Relaxed structures: Fm-3m NaBr(100) on F-43m BeTe(110)

4 cells of NaBr(100) on 3 of BeTe(110), with [001] along [001]; the film is strained by +1.7% and −4.2% in the plane and +0.8% along its normal. The learned potential PET-MAD placed the film on the substrate, for up to three pairs of terminations. DFT then relaxed up to 6 Å on each side of the interface, with the rest of the substrate held and the rest of the film rigid, and the same atoms of each slab alone.

The interface (30 Be, 28 Br, 28 Na and 30 Te atoms), relaxed in r2SCAN+rVV10:
116
Lattice="0 5.6448 0 -11.9745 0 0 0 0 53.76" pbc="T T F"
Te -11.969 1.301 7.179
Te -7.978 1.301 7.179
Te -3.986 1.301 7.179
Be -9.974 2.413 7.82
Be -5.982 2.413 7.82
Be -1.991 2.413 7.82
Be -11.972 0.013 9.26
Be -7.981 0.013 9.26
Be -3.989 0.013 9.26
Te -9.976 4.237 9.343
Te -5.985 4.237 9.343
Te -1.993 4.237 9.343
Te -11.973 1.399 11.307
Te -7.981 1.399 11.307
Te -3.99 1.399 11.307
Be -9.977 2.812 11.334
Be -5.985 2.812 11.334
Be -1.994 2.812 11.334
Be -7.983 0 13.304
Be -3.992 0 13.304
Be 0 0 13.304
Te -9.979 4.234 13.304
Te -5.987 4.234 13.304
Te -1.996 4.234 13.304
Te -7.983 1.411 15.299
Te -3.992 1.411 15.299
Te 0 1.411 15.299
Be -9.979 2.822 15.299
Be -5.987 2.822 15.299
Be -1.996 2.822 15.299
Be -7.983 0 17.295
Be -3.992 0 17.295
Be 0 0 17.295
Te -9.979 4.234 17.295
Te -5.987 4.234 17.295
Te -1.996 4.234 17.295
Te -7.983 1.411 19.291
Te -3.992 1.411 19.291
Te 0 1.411 19.291
Be -9.979 2.822 19.291
Be -5.987 2.822 19.291
Be -1.996 2.822 19.291
Be -3.993 0.006 21.298
Te -9.981 4.221 21.297
Te -5.983 4.229 21.279
Te -2.004 4.229 21.279
Be -7.981 5.631 21.259
Be -0.005 5.631 21.259
Te -7.973 1.423 23.258
Te -3.995 1.405 23.318
Te -0.015 1.422 23.258
Be -9.981 2.802 23.306
Be -5.954 2.84 23.288
Be -2.035 2.836 23.286
Be -7.975 5.254 24.771
Be -0.011 5.251 24.772
Be -3.991 5.556 25.245
Te -5.977 4.143 25.335
Te -2.01 4.14 25.333
Te -9.98 4.136 25.385
Br -3.96 0.87 27.434
Na -3.884 3.672 28.299
Na -6.927 0.812 28.614
Na -0.802 0.808 28.641
Br -9.856 0.826 28.687
Na -9.856 3.639 28.669
Br -6.847 3.63 28.922
Br -0.911 3.626 28.893
Br -3.867 3.63 31.55
Na -9.848 0.812 31.623
Br -6.807 0.807 31.692
Br -0.931 0.805 31.686
Br -9.861 3.634 31.724
Na -6.873 3.63 31.731
Na -0.864 3.628 31.718
Na -3.872 0.808 31.784
Br -9.857 0.807 34.659
Na -6.863 0.807 34.659
Br -3.869 0.807 34.659
Na -0.876 0.807 34.659
Na -9.857 3.63 34.659
Br -6.863 3.63 34.659
Na -3.869 3.63 34.659
Br -0.876 3.63 34.659
Na -9.857 0.807 37.627
Br -6.863 0.807 37.627
Na -3.869 0.807 37.627
Br -0.876 0.807 37.627
Br -9.857 3.63 37.627
Na -6.863 3.63 37.627
Br -3.869 3.63 37.627
Na -0.876 3.63 37.627
Br -9.857 0.807 40.595
Na -6.863 0.807 40.595
Br -3.869 0.807 40.595
Na -0.876 0.807 40.595
Na -9.857 3.63 40.595
Br -6.863 3.63 40.595
Na -3.869 3.63 40.595
Br -0.876 3.63 40.595
Br -6.861 0.809 43.544
Br -0.873 0.809 43.544
Br -9.854 3.632 43.544
Br -3.867 3.632 43.544
Na -9.843 0.812 43.582
Na -3.856 0.812 43.582
Na -6.85 3.635 43.582
Na -0.863 3.635 43.582
Na -6.856 0.809 46.456
Na -0.869 0.809 46.456
Na -9.85 3.631 46.456
Na -3.862 3.631 46.456
Br -9.85 0.808 46.597
Br -3.863 0.808 46.597
Br -6.857 3.63 46.597
Br -0.869 3.63 46.597

The strained slab of Fm-3m NaBr(100) alone (28 Br and 28 Na atoms), relaxed in r2SCAN+rVV10:
56
Lattice="0 5.6448 0 -11.9745 0 0 0 0 32" pbc="T T F"
Br -9.845 0.798 7.037
Br -3.859 0.796 7.036
Br -6.85 3.621 7.034
Br -0.866 3.619 7.033
Na -6.856 0.802 7.179
Na -0.867 0.799 7.18
Na -9.842 3.624 7.177
Na -3.852 3.619 7.178
Na -9.846 0.8 10.04
Na -3.862 0.8 10.038
Na -6.853 3.624 10.032
Na -0.868 3.622 10.035
Br -6.858 0.798 10.08
Br -0.87 0.798 10.082
Br -9.851 3.62 10.08
Br -3.861 3.62 10.082
Br -9.856 0.798 13.029
Na -6.862 0.798 13.029
Br -3.869 0.798 13.029
Na -0.875 0.798 13.029
Na -9.856 3.621 13.029
Br -6.862 3.621 13.029
Na -3.869 3.621 13.029
Br -0.875 3.621 13.029
Na -9.856 0.798 15.996
Br -6.862 0.798 15.996
Na -3.869 0.798 15.996
Br -0.875 0.798 15.996
Br -9.856 3.621 15.996
Na -6.862 3.621 15.996
Br -3.869 3.621 15.996
Na -0.875 3.621 15.996
Br -9.856 0.798 18.964
Na -6.862 0.798 18.964
Br -3.869 0.798 18.964
Na -0.875 0.798 18.964
Na -9.856 3.621 18.964
Br -6.862 3.621 18.964
Na -3.869 3.621 18.964
Br -0.875 3.621 18.964
Br -6.86 0.801 21.914
Br -0.873 0.801 21.914
Br -9.854 3.623 21.914
Br -3.866 3.623 21.914
Na -9.843 0.803 21.951
Na -3.856 0.803 21.951
Na -6.849 3.626 21.951
Na -0.862 3.626 21.951
Na -6.856 0.8 24.825
Na -0.868 0.8 24.825
Na -9.849 3.623 24.825
Na -3.862 3.623 24.825
Br -9.85 0.799 24.967
Br -3.862 0.799 24.967
Br -6.856 3.622 24.967
Br -0.869 3.622 24.967
